Relaxed surfaces of Pb3TeSe2 (P-3m1)

Miller indices refer to the conventional cell with roughly a = 4.4 Å, c = 10.8 Å. A slab's termination, or an adsorbate's site, needn't be the most stable one. Unless it was free, the lattice is the bulk crystal's, which may come from another functional.

A (11-20) slab (15 Pb, 10 Se and 5 Te atoms), relaxed in r2SCAN+rVV10:
30
Lattice="7.6812 0 0 0 10.8703 0 0 0 23.2895" pbc="T T F"
Te 0 5.435 7.084
Se 5.114 1.725 7.373
Pb 2.61 3.409 7.364
Pb 5.071 7.462 7.364
Se 2.567 9.145 7.373
Pb 0 0 7.451
Pb 6.436 3.551 9.267
Pb 1.245 7.319 9.267
Pb 3.841 0 9.394
Se 1.283 1.751 9.379
Te 3.841 5.435 9.353
Se 6.399 9.119 9.379
Pb 0 0 11.645
Se 5.174 1.814 11.645
Pb 2.618 3.476 11.645
Te 0 5.435 11.645
Pb 5.063 7.394 11.645
Se 2.507 9.057 11.645
Pb 3.841 0 13.896
Se 1.283 1.751 13.91
Te 3.841 5.435 13.936
Se 6.399 9.119 13.91
Pb 6.436 3.551 14.023
Pb 1.245 7.319 14.023
Pb 0 0 15.839
Se 5.114 1.725 15.916
Pb 2.61 3.409 15.926
Pb 5.071 7.462 15.926
Se 2.567 9.145 15.916
Te 0 5.435 16.205

A (11-20) slab (24 Pb, 16 Se and 8 Te atoms), relaxed in r2SCAN+rVV10 with the first 12 atoms held:
48
Lattice="7.6812 0 0 0 10.8703 0 0 0 29.9417" pbc="T T F"
Pb 3.841 0 13.862
Se 1.28 1.74 13.862
Pb 6.401 3.465 13.862
Te 3.841 5.435 13.862
Pb 1.28 7.405 13.862
Se 6.401 9.13 13.862
Pb 0 0 16.08
Se 5.121 1.74 16.08
Pb 2.56 3.465 16.08
Te 0 5.435 16.08
Pb 5.121 7.405 16.08
Se 2.56 9.13 16.08
Te 0 5.435 7.119
Se 5.121 1.723 7.394
Pb 2.621 3.424 7.402
Pb 5.06 7.446 7.402
Se 2.56 9.147 7.394
Pb 0 0 7.464
Pb 6.446 3.55 9.228
Pb 1.235 7.321 9.228
Pb 3.841 0 9.349
Se 1.287 1.755 9.345
Se 6.395 9.115 9.345
Te 3.841 5.435 9.375
Te 0 5.435 11.745
Pb 0 0 11.821
Se 5.139 1.755 11.797
Pb 2.577 3.468 11.801
Pb 5.104 7.403 11.801
Se 2.543 9.115 11.797
Pb 3.841 0 18.121
Se 1.298 1.755 18.144
Pb 6.418 3.468 18.141
Pb 1.263 7.403 18.141
Se 6.383 9.115 18.144
Te 3.841 5.435 18.197
Pb 0 0 20.593
Se 5.127 1.755 20.597
Te 0 5.435 20.567
Se 2.554 9.115 20.597
Pb 2.606 3.55 20.713
Pb 5.076 7.321 20.713
Pb 3.841 0 22.478
Se 1.28 1.723 22.547
Pb 6.461 3.424 22.539
Pb 1.22 7.446 22.539
Se 6.401 9.147 22.547
Te 3.841 5.435 22.823
